Relaxed structures from a DFT study of an O vacancy near the interface of HfO2/SiO2 on Si(110)

They can include metastable forms and reference structures, such as a clean host or a free molecule. Learned potentials proposed many of the starting structures, and made any amorphous part.

A reaction's end (H4Hf34O129Si122), relaxed in HSE06:
289
Lattice="10.8885 0 0 0 11.549 0 -0.6497 0.8591 35.8661" pbc="T T T"
Si 2.389 5.862 0.19
Si 8.012 6.008 0.301
Si 1.165 7.917 0.332
Si 6.704 7.984 0.276
Si 2.539 9.868 0.257
Si 6.756 3.97 0.371
Si 7.894 10.048 0.35
Si 6.491 0.391 0.535
Si 2.582 2.146 0.48
Si 8.101 2.056 0.533
Si 1.231 0.232 0.576
Si 1.1 3.948 0.554
Si 3.916 5.973 2.096
Si 5.294 7.917 2.193
Si 3.877 9.809 2.235
Si 5.342 4.077 2.288
Si 9.328 5.991 2.29
Si 10.711 7.929 2.295
Si 9.32 9.867 2.279
Si 5.169 0.216 2.41
Si 9.431 2.107 2.434
Si 3.921 2.189 2.391
Si 10.761 0.18 2.468
Si 10.685 4.066 2.457
Si 2.579 5.999 4.123
Si 6.627 0.196 4.249
Si 6.649 4.083 4.238
Si 7.994 6.008 4.219
Si 1.177 7.904 4.218
Si 6.605 7.906 4.167
Si 2.556 9.807 4.211
Si 7.981 9.821 4.217
Si 1.236 0.197 4.327
Si 7.972 2.129 4.268
Si 2.529 2.17 4.279
Si 1.195 4.101 4.314
Si 5.273 4.076 6.143
Si 3.901 5.993 6.102
Si 9.343 6.003 6.146
Si 5.266 7.907 6.099
Si 3.921 9.828 6.139
Si 5.266 0.212 6.152
Si 10.706 0.207 6.182
Si 3.922 2.149 6.164
Si 9.351 2.142 6.187
Si 10.704 4.082 6.219
Si 10.724 7.909 6.154
Si 9.344 9.825 6.151
Si 7.971 6.002 8.048
Si 6.593 7.909 8.028
Si 1.208 0.209 8.057
Si 6.616 0.219 8.069
Si 2.556 2.146 8.077
Si 7.987 2.143 8.116
Si 1.193 4.063 8.131
Si 6.623 4.066 8.069
Si 2.557 5.98 8.067
Si 1.211 7.921 8.063
Si 2.566 9.839 8.077
Si 7.962 9.827 8.07
Si 9.407 6.014 9.901
Si 5.215 7.903 9.936
Si 10.697 11.744 9.915
Si 9.391 2.134 10.026
Si 3.87 2.155 10.027
Si 5.282 4.05 10.005
Si 3.888 5.95 10.032
Si -0.151 7.939 9.97
Si 3.884 9.847 10.047
Si 9.338 9.838 9.983
Si 5.239 11.772 9.972
Si -0.178 4.086 10.053
Si 6.69 7.881 11.734
Si 6.834 4.051 11.794
Si 8.084 6.017 11.79
Si 1.105 11.751 11.827
Si 6.625 11.791 11.847
Si 2.347 2.189 11.859
Si 1.23 7.892 11.877
Si 7.98 9.843 11.917
Si 8.063 2.079 11.972
Si 2.53 5.963 11.997
Si 2.514 9.861 12.008
Si 1.011 4.091 12.099
Si 5.362 4.116 13.525
Si 5.124 0.457 13.616
Si 3.817 2.37 13.599
Si 5.416 8.003 13.647
Si -0.225 11.74 13.741
Si 4.071 6.024 13.804
Si 9.274 6.03 13.797
Si -0.104 7.84 13.771
Si 9.428 9.714 13.806
Si 4.133 9.909 13.764
Si 9.15 1.935 14.107
Si 10.423 4.016 14.09
H 5.877 0.763 14.833
H 8.29 6.213 14.9
O 6.457 8.328 14.876
O 0.981 11.855 14.879
O 3.276 2.821 15.12
O 5.629 3.969 15.19
O 0.807 7.965 15.163
O 3.524 5.507 15.302
O 8.784 9.41 15.308
O 8.203 1.505 15.417
O 3.991 9.591 15.389
O 0.299 4.276 15.549
Si 4.109 4.054 15.844
Si 7.282 9.248 15.909
O 6.806 10.797 16.065
Si 1.214 11.198 16.324
Si 0.976 8.877 16.488
Si 7.555 0.589 16.62
O 2.771 11.314 16.794
Si 3.514 9.877 16.887
Si -0.04 4.396 17.111
O 2.445 8.673 17.189
O 7.162 8.504 17.319
O 4.051 3.918 17.431
O 9.486 5.246 17.381
O 0.432 0.469 17.459
O 6.473 1.407 17.528
O -0.123 8.45 17.591
O -0.296 2.929 17.723
O 8.694 11.635 17.652
O 1.136 5.141 17.933
O 4.556 9.928 18.122
Si 0.495 1.738 18.436
O 7.107 5.877 18.593
Si 8.695 5.731 18.68
O 1.947 2.172 19.012
O 9.041 7.327 19.044
Si 6.5 1.789 19.111
Hf 6.878 7.917 19.147
Si 10.492 8.102 19.125
O 7.321 3.139 19.333
Hf 3.642 3.704 19.342
Si 1.272 5.57 19.513
Hf 9.102 11.16 19.505
O 0.647 7.053 19.746
O 4.803 7.906 19.656
Si 4.24 9.476 19.666
O -0.218 1.139 19.798
O 5.002 2.061 19.759
O 2.847 5.58 19.809
O 7.707 9.608 19.876
O 7.236 0.598 19.98
O 10.355 9.462 19.994
O 8.996 4.99 20.085
O 2.744 9.796 20.129
O 0.56 4.443 20.412
O 5.026 4.772 20.467
Hf 7.003 4.537 20.704
O 5.219 10.109 20.779
O 6.717 6.7 20.983
Hf 1.609 1.448 21.096
O 2.988 2.95 21.126
Hf 4.5 6.632 21.4
O 9.013 11.268 21.546
Hf 6.91 10.737 21.618
O 3.182 12.027 21.823
Hf 10.107 4.654 21.906
Hf 4.589 2.101 21.977
O 3.102 7.955 22.013
O 0.733 11.191 21.992
O 6.387 3.066 22.056
O 9.558 7.42 22.067
Hf 2.499 9.987 22.14
Hf 9.993 9.413 22.222
O 8.086 5.012 22.506
O 7.81 9.179 22.595
O 5.669 12.014 22.628
O 9.447 2.873 22.688
O 1.01 2.169 22.833
O 3.418 5.568 22.78
Hf 7.748 7.1 22.792
O 0.956 8.765 22.928
O 0.537 5.541 22.963
O 5.622 7.384 23.081
Hf 10.138 0.872 23.235
Hf 1.797 6.967 23.442
O 3.759 2.89 23.717
Hf 7.58 2.899 23.743
O 3.793 10.003 23.761
O 8.241 0.974 23.897
O 9.801 10.483 23.887
O 5.987 4.677 24.446
Hf 4.022 4.835 24.524
Hf 4.899 8.477 24.607
O 6.295 10.12 24.607
Hf 4.969 11.669 24.57
Hf 1.913 2.294 24.738
O 8.347 6.702 24.739
O 6.054 1.865 24.802
O 3.351 7.1 24.82
O 0.202 1.144 25.008
O 3.134 0.773 25.254
O 2.096 4.276 25.265
O 0.701 6.792 25.351
Hf 8.288 10.527 25.403
O 7.955 3.51 25.642
Hf 7.157 5.435 26.006
O 5.875 7.075 25.99
O 9.695 9.186 25.99
Hf 9.808 7.313 26.108
O 8.907 12.005 26.475
O 3.902 5.406 26.65
O 4.517 9.219 26.578
O 5.252 11.797 26.629
Hf 6.448 2.338 26.741
Hf 1.761 5.671 26.802
O 1.608 2.049 26.884
Hf -0.089 12.067 27.049
O 7.363 9.847 27.068
O 4.416 2.556 27.21
O 8.593 6.127 27.32
Hf 3.255 0.797 27.407
O 6.239 4.267 27.404
Hf 4.464 7.331 27.449
O 1.742 10.83 27.373
O 0.153 4.672 27.573
O 2.452 7.539 27.599
Hf 5.716 10.201 27.904
O -0.116 7.41 27.975
Hf 1.124 9.035 28.269
Hf 4.409 4.184 28.424
O 6.84 1.613 28.507
O -0.415 1.759 28.479
O 2.469 4.55 28.47
O -0.483 10.455 28.491
Hf 1.044 3.046 28.701
O 5.335 8.503 28.929
Hf 9.775 5.674 28.978
O 4.912 6.063 29.023
O 4.291 11.431 29.008
O 2.635 1.826 29.264
O 8.261 4.622 29.728
O 8.064 11.292 29.682
Si 9.533 10.651 29.853
Si 7.32 1.151 29.964
O 0.199 4.341 30.136
O 1.749 8.954 30.074
O 4.68 3.291 30.325
O 9.255 9.187 30.376
Hf 4.107 1.133 30.584
O 8.335 2.195 30.633
O 9.727 6.748 30.64
Hf 5.36 7.229 30.629
O 6.032 0.903 30.897
O -0.452 11.502 30.88
O 7.222 7.58 31.019
Si 8.173 3.745 31.071
Si 8.785 7.91 31.212
O 3.991 8.393 31.384
Si 2.399 8.491 31.497
O 0.43 2.325 31.657
Si 0.052 3.906 31.708
Si 5.193 4.05 31.718
O 4.841 5.598 31.698
O 6.79 3.904 31.878
O 1.79 7.053 31.924
Si -0.216 0.908 32.142
O 9.389 4.088 32.108
O 3.298 11.787 32.132
O 1.098 4.672 32.668
O 1.999 9.526 32.658
O 4.429 3.127 32.833
O 8.974 8.314 32.767
O 9.289 1.116 32.947
Si 2.285 11.035 33.143
O 0.868 11.797 33.123
Si 1.284 6.206 33.19
O -0.183 6.626 33.686
Si 9.572 7.678 34.1
Si 8.96 1.158 34.519
Si 4.355 3.08 34.46
O 2.265 6.42 34.484
O 2.744 10.936 34.708
O 8.146 2.499 34.941
O 2.814 3.086 34.945
O 8.418 6.89 34.908
H 5.157 8.814 34.949
O 8.168 11.343 34.911
O 5.034 1.712 35.015
O 5.114 4.426 34.97
O 10.25 8.835 35.008
O -0.516 1.253 35.255
H -0.494 4.632 35.283
